Relaxed point defects in MgGa2O4 (Fd-3m)

Each is one defect in a periodic cell, named by the atoms that it adds and removes. Nearby atoms may have rearranged, and its site needn't be the most stable one. Unless it was free, the lattice is the bulk crystal's, which may come from another functional.

One O vacancy (Ga24Mg12O47), relaxed in r2SCAN:
83
Lattice="8.3398 4.1699 -4.1699 -20.8495 -16.6796 4.1699 -4.1699 8.3398 -4.1699" pbc="T T T"
Mg 1.04 9.378 -7.295
Ga -2.088 8.332 -6.255
O 4.268 8.428 -6.343
O -1.99 6.345 -6.159
O -0.097 8.237 -6.165
Mg 3.119 7.284 -5.225
O -10.335 -0.103 -4.267
O -4.255 2.177 -4.255
O -6.152 4.074 -4.256
O 2.177 4.069 -4.272
O -0.092 6.341 -4.27
Ga -10.433 -2.093 -4.164
Ga -8.345 -0.012 -4.17
Ga -6.254 2.075 -4.229
Ga -4.163 4.165 -4.163
Ga 4.168 4.161 -4.174
Ga -2.083 6.249 -4.168
O -12.429 -2.192 -4.084
O -6.352 0.077 -4.089
O -8.254 1.978 -4.089
O 0.087 1.982 -4.08
O -2.173 4.258 -4.072
O 6.159 4.252 -4.079
O -4.071 6.155 -4.071
Mg -15.6 -3.103 -3.09
Mg -7.3 -3.139 -3.13
Mg -11.465 1.038 -3.13
Mg -3.122 1.03 -3.122
O -14.686 -6.361 -2.177
O -12.429 -4.093 -2.182
O -4.079 -4.1 -2.179
O -10.551 -2.189 -2.179
O -2.176 -2.217 -2.176
O -8.249 0.084 -2.184
O 0.091 0.082 -2.18
O -6.349 1.981 -2.211
O 1.987 1.98 -2.187
Ga -16.677 -6.261 -2.083
Ga -18.765 -4.178 -2.088
Ga -10.434 -4.175 -2.083
Ga -12.569 -2.095 -2.084
Ga -4.163 -2.102 -2.082
Ga -14.591 -0.061 -2.081
Ga -6.252 -0.005 -2.094
Ga -8.334 2.077 -2.093
Ga 0.001 2.072 -2.084
Ga -2.083 4.159 -2.083
O -18.669 -6.164 -1.99
O -10.336 -6.171 -1.989
O -16.764 -4.262 -1.992
O -8.442 -4.271 -1.993
O -6.159 -2.001 -1.997
O -12.596 -0.096 -1.982
O -4.261 -0.109 -1.994
O -1.985 2.167 -1.985
Mg -9.395 -1.056 -1.051
Mg -13.548 -5.236 -1.038
Mg -5.227 -5.223 -1.044
Mg -1.043 -1.061 -1.043
O -12.591 -10.345 -0.082
O -22.841 -8.431 -0.084
O -14.498 -8.448 -0.092
O -16.779 -6.169 -0.092
O -8.435 -6.172 -0.098
O -10.334 -4.279 -0.091
O -4.268 -2.002 -0.095
Ga -14.593 -10.438 0.001
Ga -20.849 -8.352 -0.005
Ga -12.51 -8.354 0
Ga -10.421 -6.272 0.007
Ga -8.344 -4.179 -0.002
Ga -6.262 -2.093 -0.009
O -16.589 -10.528 0.087
O -18.864 -8.256 0.091
O -10.519 -8.27 0.091
O -12.412 -6.368 0.098
O -6.356 -4.084 0.091
Mg -19.81 -11.479 1.04
O -16.588 -12.424 1.984
O -14.697 -10.529 1.987
Ga -16.688 -10.433 2.078
O -20.942 -12.617 2.181
Mg -17.724 -13.563 3.113
